Relaxed structures from a DFT study of the ligand transfer O* + BF3 → O-BF2* + F*, which hands F to a top Zn atom (originally bonded to 3 O) on bare wurtzite ZnO(10-10)

They can include metastable forms and reference structures, such as a clean host or a free molecule. Learned potentials proposed many of the starting structures, and made any amorphous part.

A slab (BF3O64Zn64), relaxed in r2SCAN+rVV10 with the first 64 atoms held:
132
Lattice="12.232 0 0 -5.4269 10.9622 0 0 0 25" pbc="T T F"
O 2.527 0.332 6
O 8.643 0.332 6
O 4.228 3.072 6
O 10.344 3.072 6
O -0.187 5.813 6
O 5.929 5.813 6
O 1.514 8.554 6
O 7.63 8.554 6
Zn 0.992 1.289 6.344
Zn 7.108 1.289 6.344
Zn 2.693 4.03 6.344
Zn 8.809 4.03 6.344
Zn -1.722 6.77 6.344
Zn 4.394 6.77 6.344
Zn -0.02 9.511 6.344
Zn 6.096 9.511 6.344
Zn 3.892 1.382 6.815
Zn 10.008 1.382 6.815
Zn -0.522 4.123 6.815
Zn 5.593 4.123 6.815
Zn 1.179 6.863 6.815
Zn 7.295 6.863 6.815
Zn -3.236 9.604 6.815
Zn 2.88 9.604 6.815
O 5.562 0.35 6.964
O 11.678 0.35 6.964
O 1.147 3.091 6.964
O 7.263 3.091 6.964
O 2.848 5.832 6.964
O 8.964 5.832 6.964
O -1.566 8.572 6.964
O 4.55 8.572 6.964
O 3.349 1.715 8.765
O 9.465 1.715 8.765
O -1.066 4.455 8.765
O 5.05 4.455 8.765
O 0.635 7.196 8.765
O 6.751 7.196 8.765
O -3.779 9.936 8.765
O 2.336 9.936 8.765
Zn 6.102 0.01 8.878
Zn 12.218 0.01 8.878
Zn 1.687 2.75 8.878
Zn 7.803 2.75 8.878
Zn 3.389 5.491 8.878
Zn 9.505 5.491 8.878
Zn -1.026 8.231 8.878
Zn 5.09 8.231 8.878
Zn 3.021 0.02 9.675
Zn 9.136 0.02 9.675
Zn 4.722 2.76 9.675
Zn 10.838 2.76 9.675
Zn 0.307 5.501 9.675
Zn 6.423 5.501 9.675
Zn 2.008 8.242 9.675
Zn 8.124 8.242 9.675
O 0.285 1.722 9.758
O 6.401 1.722 9.758
O 1.986 4.463 9.758
O 8.102 4.463 9.758
O -2.428 7.203 9.758
O 3.688 7.203 9.758
O -0.727 9.944 9.758
O 5.389 9.944 9.758
O 8.614 0.35 11.562
O 2.495 0.353 11.56
Zn 0.817 1.402 11.641
Zn 6.93 1.387 11.639
O 4.198 3.084 11.559
O 10.323 3.103 11.568
Zn 2.521 4.126 11.639
Zn 8.635 4.125 11.636
O -0.22 5.828 11.554
O 5.898 5.827 11.562
Zn -1.885 6.862 11.621
Zn 4.216 6.869 11.64
O 1.478 8.563 11.562
O 7.596 8.572 11.564
Zn -0.192 9.612 11.635
Zn 5.915 9.617 11.64
Zn 10.017 1.385 12.442
Zn 7.285 6.862 12.441
Zn -3.245 9.614 12.439
Zn 2.881 9.594 12.441
O 5.553 0.343 12.549
O 11.682 0.345 12.55
Zn 3.889 1.382 12.46
O 7.256 3.086 12.542
Zn -0.5 4.132 12.479
Zn 5.587 4.118 12.453
O 2.854 5.818 12.542
O 8.96 5.842 12.546
Zn 1.187 6.835 12.455
O -1.59 8.56 12.541
O 4.551 8.563 12.549
O 1.15 3.086 12.552
O 0.643 7.2 14.33
O 3.327 1.74 14.364
O 9.478 1.706 14.358
O -1.061 4.469 14.368
O 5.011 4.462 14.355
Zn 9.467 5.395 14.423
O 6.779 7.181 14.373
Zn -0.958 8.287 14.409
O -3.746 9.933 14.371
O 2.358 9.937 14.357
Zn -0.002 0.025 14.493
Zn 6.118 0.013 14.495
Zn 7.792 2.716 14.487
Zn 1.661 2.807 14.516
Zn 3.321 5.488 14.507
Zn 5.084 8.217 14.493
Zn -1.218 2.67 14.992
Zn 4.884 2.662 14.985
Zn 6.548 5.381 15.003
Zn 2.179 8.13 14.98
Zn -3.987 8.18 15.008
Zn -2.227 10.916 15.018
Zn 3.918 10.86 14.974
O 0.32 1.705 15.313
O 6.416 1.701 15.317
O 8.095 4.423 15.266
O 1.944 4.489 15.336
Zn 0.371 5.485 15.264
O -2.381 7.164 15.313
O 3.723 7.176 15.307
O -0.694 9.934 15.285
O 5.459 9.902 15.299
F -0.7 6.381 16.78
B -2.046 6.974 16.754
F -2.916 6.093 17.333
F -2.019 8.194 17.379

A slab (BF3O64Zn64), relaxed in r2SCAN+rVV10 with the first 64 atoms held:
132
Lattice="12.232 0 0 -5.4269 10.9622 0 0 0 25" pbc="T T F"
O 2.527 0.332 6
O 8.643 0.332 6
O 4.228 3.072 6
O 10.344 3.072 6
O -0.187 5.813 6
O 5.929 5.813 6
O 1.514 8.554 6
O 7.63 8.554 6
Zn 0.992 1.289 6.344
Zn 7.108 1.289 6.344
Zn 2.693 4.03 6.344
Zn 8.809 4.03 6.344
Zn -1.722 6.77 6.344
Zn 4.394 6.77 6.344
Zn -0.02 9.511 6.344
Zn 6.096 9.511 6.344
Zn 3.892 1.382 6.815
Zn 10.008 1.382 6.815
Zn -0.522 4.123 6.815
Zn 5.593 4.123 6.815
Zn 1.179 6.863 6.815
Zn 7.295 6.863 6.815
Zn -3.236 9.604 6.815
Zn 2.88 9.604 6.815
O 5.562 0.35 6.964
O 11.678 0.35 6.964
O 1.147 3.091 6.964
O 7.263 3.091 6.964
O 2.848 5.832 6.964
O 8.964 5.832 6.964
O -1.566 8.572 6.964
O 4.55 8.572 6.964
O 3.349 1.715 8.765
O 9.465 1.715 8.765
O -1.066 4.455 8.765
O 5.05 4.455 8.765
O 0.635 7.196 8.765
O 6.751 7.196 8.765
O -3.779 9.936 8.765
O 2.336 9.936 8.765
Zn 6.102 0.01 8.878
Zn 12.218 0.01 8.878
Zn 1.687 2.75 8.878
Zn 7.803 2.75 8.878
Zn 3.389 5.491 8.878
Zn 9.505 5.491 8.878
Zn -1.026 8.231 8.878
Zn 5.09 8.231 8.878
Zn 3.021 0.02 9.675
Zn 9.136 0.02 9.675
Zn 4.722 2.76 9.675
Zn 10.838 2.76 9.675
Zn 0.307 5.501 9.675
Zn 6.423 5.501 9.675
Zn 2.008 8.242 9.675
Zn 8.124 8.242 9.675
O 0.285 1.722 9.758
O 6.401 1.722 9.758
O 1.986 4.463 9.758
O 8.102 4.463 9.758
O -2.428 7.203 9.758
O 3.688 7.203 9.758
O -0.727 9.944 9.758
O 5.389 9.944 9.758
O 2.496 0.342 11.564
O 8.612 0.345 11.563
Zn 0.822 1.391 11.64
Zn 6.932 1.386 11.637
O 4.197 3.089 11.558
O 10.311 3.094 11.563
Zn 2.521 4.129 11.639
Zn 8.626 4.125 11.634
O -0.218 5.827 11.56
O 5.909 5.837 11.569
Zn -1.891 6.865 11.626
Zn 4.225 6.869 11.639
O 1.48 8.571 11.561
O 7.595 8.571 11.561
Zn -0.194 9.619 11.634
Zn 5.918 9.614 11.64
Zn 3.893 1.379 12.448
Zn 10.012 1.38 12.446
Zn -0.512 4.116 12.449
Zn 5.595 4.121 12.445
Zn 1.191 6.851 12.438
Zn 2.882 9.595 12.45
O 5.557 0.346 12.549
O 11.677 0.347 12.547
O 1.147 3.086 12.549
O 7.255 3.08 12.543
O 2.851 5.824 12.545
O 8.96 5.832 12.536
Zn 7.298 6.877 12.473
O -1.577 8.563 12.533
Zn -3.247 9.596 12.461
O 4.55 8.563 12.552
O 5.028 4.459 14.35
O 0.642 7.201 14.339
O 3.34 1.743 14.351
O 9.473 1.706 14.361
O -1.064 4.458 14.358
Zn 9.457 5.398 14.423
O 6.783 7.201 14.394
Zn -0.972 8.295 14.418
O -3.766 9.932 14.37
O 2.346 9.934 14.364
Zn -0.01 0.025 14.489
Zn 6.106 0.017 14.499
Zn 7.787 2.719 14.49
Zn 1.671 2.779 14.505
Zn 3.357 5.493 14.501
Zn 5.084 8.221 14.495
Zn -1.226 2.66 15.004
Zn 4.892 2.662 14.986
Zn 0.443 5.429 15.045
Zn 6.556 5.4 14.997
Zn 2.176 8.135 15.006
Zn -2.253 10.919 14.999
Zn 3.904 10.862 14.983
O -2.372 7.151 15.222
Zn -4.057 8.236 15.189
O 0.319 1.706 15.314
O 6.421 1.698 15.328
O 8.089 4.423 15.27
O 1.987 4.465 15.328
O 3.72 7.179 15.314
O 5.449 9.909 15.306
O -0.716 9.951 15.281
B -2.235 7.122 16.695
F -0.997 7.591 17.077
F -3.303 8.055 17.12
F -2.489 5.877 17.204

A slab (BF3O64Zn64), relaxed in r2SCAN+rVV10 with the first 64 atoms held:
132
Lattice="12.232 0 0 -5.4269 10.9622 0 0 0 25" pbc="T T F"
O 2.527 0.332 6
O 8.643 0.332 6
O 4.228 3.072 6
O 10.344 3.072 6
O -0.187 5.813 6
O 5.929 5.813 6
O 1.514 8.554 6
O 7.63 8.554 6
Zn 0.992 1.289 6.344
Zn 7.108 1.289 6.344
Zn 2.693 4.03 6.344
Zn 8.809 4.03 6.344
Zn -1.722 6.77 6.344
Zn 4.394 6.77 6.344
Zn -0.02 9.511 6.344
Zn 6.096 9.511 6.344
Zn 3.892 1.382 6.815
Zn 10.008 1.382 6.815
Zn -0.522 4.123 6.815
Zn 5.593 4.123 6.815
Zn 1.179 6.863 6.815
Zn 7.295 6.863 6.815
Zn -3.236 9.604 6.815
Zn 2.88 9.604 6.815
O 5.562 0.35 6.964
O 11.678 0.35 6.964
O 1.147 3.091 6.964
O 7.263 3.091 6.964
O 2.848 5.832 6.964
O 8.964 5.832 6.964
O -1.566 8.572 6.964
O 4.55 8.572 6.964
O 3.349 1.715 8.765
O 9.465 1.715 8.765
O -1.066 4.455 8.765
O 5.05 4.455 8.765
O 0.635 7.196 8.765
O 6.751 7.196 8.765
O -3.779 9.936 8.765
O 2.336 9.936 8.765
Zn 6.102 0.01 8.878
Zn 12.218 0.01 8.878
Zn 1.687 2.75 8.878
Zn 7.803 2.75 8.878
Zn 3.389 5.491 8.878
Zn 9.505 5.491 8.878
Zn -1.026 8.231 8.878
Zn 5.09 8.231 8.878
Zn 3.021 0.02 9.675
Zn 9.136 0.02 9.675
Zn 4.722 2.76 9.675
Zn 10.838 2.76 9.675
Zn 0.307 5.501 9.675
Zn 6.423 5.501 9.675
Zn 2.008 8.242 9.675
Zn 8.124 8.242 9.675
O 0.285 1.722 9.758
O 6.401 1.722 9.758
O 1.986 4.463 9.758
O 8.102 4.463 9.758
O -2.428 7.203 9.758
O 3.688 7.203 9.758
O -0.727 9.944 9.758
O 5.389 9.944 9.758
O 2.506 0.368 11.534
O 7.573 8.565 11.532
O 8.587 0.356 11.555
Zn 0.824 1.384 11.64
O 4.205 3.044 11.595
O 10.307 3.121 11.562
Zn 2.537 4.102 11.637
Zn 8.613 4.131 11.627
O -0.206 5.811 11.562
O 5.921 5.834 11.593
Zn -1.872 6.845 11.6
Zn 4.231 6.867 11.637
O 1.489 8.562 11.566
Zn -0.172 9.631 11.627
Zn 5.916 9.63 11.643
Zn 6.904 1.401 11.658
Zn 9.976 1.404 12.434
Zn 1.205 6.836 12.437
Zn -3.224 9.595 12.374
O 11.636 0.38 12.518
Zn -0.483 4.097 12.452
Zn 5.585 4.114 12.464
O 2.863 5.806 12.541
O 8.94 5.864 12.517
Zn 7.273 6.925 12.516
O -1.562 8.539 12.498
Zn 2.884 9.607 12.452
O 5.553 0.339 12.576
Zn 3.856 1.337 12.555
O 1.167 3.069 12.571
O 7.265 3.096 12.575
O 4.552 8.563 12.553
O -3.786 9.952 14.163
Zn 9.437 5.397 14.324
O 0.623 7.191 14.336
Zn -0.966 8.33 14.343
Zn 0.015 0.034 14.44
O 9.447 1.733 14.356
O 5.058 4.438 14.392
O -1.08 4.487 14.351
O 2.335 9.952 14.363
Zn 6.059 0.017 14.543
O 3.324 1.6 14.482
Zn 1.705 2.722 14.534
Zn 7.775 2.763 14.537
Zn 3.374 5.474 14.494
O 6.842 7.238 14.474
Zn 5.096 8.224 14.494
Zn 4.839 2.623 15.016
Zn -1.232 2.668 14.966
Zn 6.568 5.42 15.026
Zn 2.177 8.141 14.956
Zn 3.907 10.877 14.96
Zn 0.462 5.411 15.069
O 0.29 1.709 15.31
O 6.417 1.714 15.34
O 2.007 4.437 15.317
O 8.141 4.481 15.344
O 3.717 7.177 15.285
Zn -4.147 8.442 15.333
O -0.716 9.897 15.327
O 5.456 9.925 15.271
Zn -2.406 10.761 15.323
O -2.417 7.183 15.373
B -2.072 6.812 16.619
F -3.41 9.596 16.688
F -0.84 6.295 16.855
F -2.885 6.855 17.651

A slab (BF3O64Zn64), relaxed in r2SCAN+rVV10 with the first 64 atoms held:
132
Lattice="12.232 0 0 -5.4269 10.9622 0 0 0 25" pbc="T T F"
O 2.527 0.332 6
O 8.643 0.332 6
O 4.228 3.072 6
O 10.344 3.072 6
O -0.187 5.813 6
O 5.929 5.813 6
O 1.514 8.554 6
O 7.63 8.554 6
Zn 0.992 1.289 6.344
Zn 7.108 1.289 6.344
Zn 2.693 4.03 6.344
Zn 8.809 4.03 6.344
Zn -1.722 6.77 6.344
Zn 4.394 6.77 6.344
Zn -0.02 9.511 6.344
Zn 6.096 9.511 6.344
Zn 3.892 1.382 6.815
Zn 10.008 1.382 6.815
Zn -0.522 4.123 6.815
Zn 5.593 4.123 6.815
Zn 1.179 6.863 6.815
Zn 7.295 6.863 6.815
Zn -3.236 9.604 6.815
Zn 2.88 9.604 6.815
O 5.562 0.35 6.964
O 11.678 0.35 6.964
O 1.147 3.091 6.964
O 7.263 3.091 6.964
O 2.848 5.832 6.964
O 8.964 5.832 6.964
O -1.566 8.572 6.964
O 4.55 8.572 6.964
O 3.349 1.715 8.765
O 9.465 1.715 8.765
O -1.066 4.455 8.765
O 5.05 4.455 8.765
O 0.635 7.196 8.765
O 6.751 7.196 8.765
O -3.779 9.936 8.765
O 2.336 9.936 8.765
Zn 6.102 0.01 8.878
Zn 12.218 0.01 8.878
Zn 1.687 2.75 8.878
Zn 7.803 2.75 8.878
Zn 3.389 5.491 8.878
Zn 9.505 5.491 8.878
Zn -1.026 8.231 8.878
Zn 5.09 8.231 8.878
Zn 3.021 0.02 9.675
Zn 9.136 0.02 9.675
Zn 4.722 2.76 9.675
Zn 10.838 2.76 9.675
Zn 0.307 5.501 9.675
Zn 6.423 5.501 9.675
Zn 2.008 8.242 9.675
Zn 8.124 8.242 9.675
O 0.285 1.722 9.758
O 6.401 1.722 9.758
O 1.986 4.463 9.758
O 8.102 4.463 9.758
O -2.428 7.203 9.758
O 3.688 7.203 9.758
O -0.727 9.944 9.758
O 5.389 9.944 9.758
O 2.507 0.369 11.534
O 7.573 8.565 11.532
O 8.587 0.356 11.555
Zn 0.824 1.384 11.64
O 4.206 3.044 11.595
O 10.308 3.121 11.562
Zn 2.538 4.102 11.637
Zn 8.613 4.13 11.627
O -0.206 5.812 11.562
O 5.921 5.834 11.592
Zn -1.872 6.845 11.6
Zn 4.23 6.868 11.637
O 1.489 8.562 11.566
Zn -0.173 9.631 11.627
Zn 5.916 9.63 11.643
Zn 6.904 1.401 11.658
Zn 9.976 1.404 12.434
Zn 1.204 6.836 12.437
Zn -3.225 9.595 12.374
O 11.636 0.38 12.517
Zn -0.484 4.098 12.452
Zn 5.586 4.115 12.464
O 2.863 5.806 12.541
O 8.94 5.863 12.517
Zn 7.273 6.925 12.516
O -1.562 8.539 12.498
Zn 2.884 9.608 12.452
O 5.553 0.338 12.576
Zn 3.856 1.337 12.555
O 1.167 3.07 12.571
O 7.265 3.096 12.575
O 4.552 8.563 12.553
O -3.785 9.952 14.163
Zn 9.435 5.396 14.324
O 0.623 7.191 14.336
Zn -0.966 8.331 14.343
Zn 0.015 0.033 14.44
O 9.448 1.733 14.357
O 5.057 4.439 14.392
O -1.081 4.487 14.351
O 2.334 9.952 14.364
Zn 6.059 0.017 14.543
O 3.324 1.601 14.482
Zn 1.705 2.723 14.534
Zn 7.775 2.762 14.538
Zn 3.373 5.474 14.494
O 6.842 7.238 14.474
Zn 5.096 8.225 14.494
Zn 4.84 2.624 15.016
Zn -1.231 2.668 14.965
Zn 6.566 5.421 15.027
Zn 2.177 8.141 14.957
Zn 3.906 10.877 14.96
Zn 0.46 5.411 15.069
O 0.291 1.709 15.31
O 6.417 1.714 15.34
O 2.006 4.437 15.317
O 8.139 4.481 15.345
O 3.717 7.177 15.285
Zn -4.146 8.442 15.332
O -0.717 9.897 15.327
O 5.456 9.926 15.272
Zn -2.406 10.762 15.323
O -2.417 7.183 15.373
B -2.071 6.811 16.62
F -3.41 9.597 16.687
F -0.84 6.294 16.855
F -2.884 6.856 17.651

A slab (BF3O64Zn64), relaxed in r2SCAN+rVV10 with the first 64 atoms held:
132
Lattice="12.232 0 0 -5.4269 10.9622 0 0 0 25" pbc="T T F"
O 2.527 0.332 6
O 8.643 0.332 6
O 4.228 3.072 6
O 10.344 3.072 6
O -0.187 5.813 6
O 5.929 5.813 6
O 1.514 8.554 6
O 7.63 8.554 6
Zn 0.992 1.289 6.344
Zn 7.108 1.289 6.344
Zn 2.693 4.03 6.344
Zn 8.809 4.03 6.344
Zn -1.722 6.77 6.344
Zn 4.394 6.77 6.344
Zn -0.02 9.511 6.344
Zn 6.096 9.511 6.344
Zn 3.892 1.382 6.815
Zn 10.008 1.382 6.815
Zn -0.522 4.123 6.815
Zn 5.593 4.123 6.815
Zn 1.179 6.863 6.815
Zn 7.295 6.863 6.815
Zn -3.236 9.604 6.815
Zn 2.88 9.604 6.815
O 5.562 0.35 6.964
O 11.678 0.35 6.964
O 1.147 3.091 6.964
O 7.263 3.091 6.964
O 2.848 5.832 6.964
O 8.964 5.832 6.964
O -1.566 8.572 6.964
O 4.55 8.572 6.964
O 3.349 1.715 8.765
O 9.465 1.715 8.765
O -1.066 4.455 8.765
O 5.05 4.455 8.765
O 0.635 7.196 8.765
O 6.751 7.196 8.765
O -3.779 9.936 8.765
O 2.336 9.936 8.765
Zn 6.102 0.01 8.878
Zn 12.218 0.01 8.878
Zn 1.687 2.75 8.878
Zn 7.803 2.75 8.878
Zn 3.389 5.491 8.878
Zn 9.505 5.491 8.878
Zn -1.026 8.231 8.878
Zn 5.09 8.231 8.878
Zn 3.021 0.02 9.675
Zn 9.136 0.02 9.675
Zn 4.722 2.76 9.675
Zn 10.838 2.76 9.675
Zn 0.307 5.501 9.675
Zn 6.423 5.501 9.675
Zn 2.008 8.242 9.675
Zn 8.124 8.242 9.675
O 0.285 1.722 9.758
O 6.401 1.722 9.758
O 1.986 4.463 9.758
O 8.102 4.463 9.758
O -2.428 7.203 9.758
O 3.688 7.203 9.758
O -0.727 9.944 9.758
O 5.389 9.944 9.758
O 2.488 0.373 11.532
O 7.585 8.55 11.534
O 8.58 0.338 11.562
Zn 0.799 1.387 11.643
Zn 6.923 1.41 11.627
O 4.202 3.065 11.593
O 10.295 3.106 11.555
Zn 2.527 4.123 11.637
O -0.209 5.827 11.566
O 5.942 5.841 11.595
Zn -1.904 6.843 11.627
Zn 4.254 6.867 11.637
O 1.504 8.566 11.562
Zn -0.16 9.602 11.6
Zn 5.93 9.609 11.64
Zn 8.612 4.152 11.658
Zn 9.971 1.396 12.434
Zn 1.212 6.847 12.437
Zn -3.226 9.593 12.374
O 5.516 0.347 12.517
O 11.626 0.364 12.517
Zn 3.824 1.369 12.516
Zn -0.527 4.113 12.452
Zn 5.595 4.129 12.464
O 2.872 5.819 12.541
O -1.541 8.572 12.498
Zn 2.917 9.575 12.452
O 1.15 3.083 12.553
O 7.253 3.076 12.575
O 8.964 5.834 12.576
Zn 7.316 6.911 12.555
O 4.572 8.553 12.571
O -3.795 9.937 14.163
Zn 6.154 0.107 14.324
O 0.636 7.213 14.335
Zn -1.09 8.132 14.343
O 9.444 1.725 14.357
O -1.08 4.451 14.363
O 5.07 4.457 14.392
O 2.303 9.936 14.351
Zn 6.78 10.931 14.439
O 3.353 1.619 14.474
Zn 1.695 2.747 14.493
Zn 7.779 2.767 14.537
Zn 3.394 5.508 14.495
Zn 9.476 5.523 14.542
O 6.845 7.271 14.482
Zn 5.121 8.225 14.535
Zn -1.209 2.632 14.96
Zn 4.862 2.669 15.026
Zn 0.47 5.399 14.957
Zn 6.598 5.46 15.016
Zn 3.865 10.88 14.966
Zn 2.161 8.144 15.068
O 0.332 1.666 15.271
O 6.402 1.675 15.343
O 2.018 4.448 15.285
O 8.114 4.45 15.34
O -2.381 7.21 15.327
O 3.72 7.192 15.318
Zn -3.906 8.342 15.322
O 5.4 9.942 15.31
Zn -2.605 10.934 15.333
O -0.707 9.941 15.372
B -0.221 9.796 16.619
F -3.308 9.759 16.687
F 0.785 8.919 16.856
F -0.621 10.508 17.649
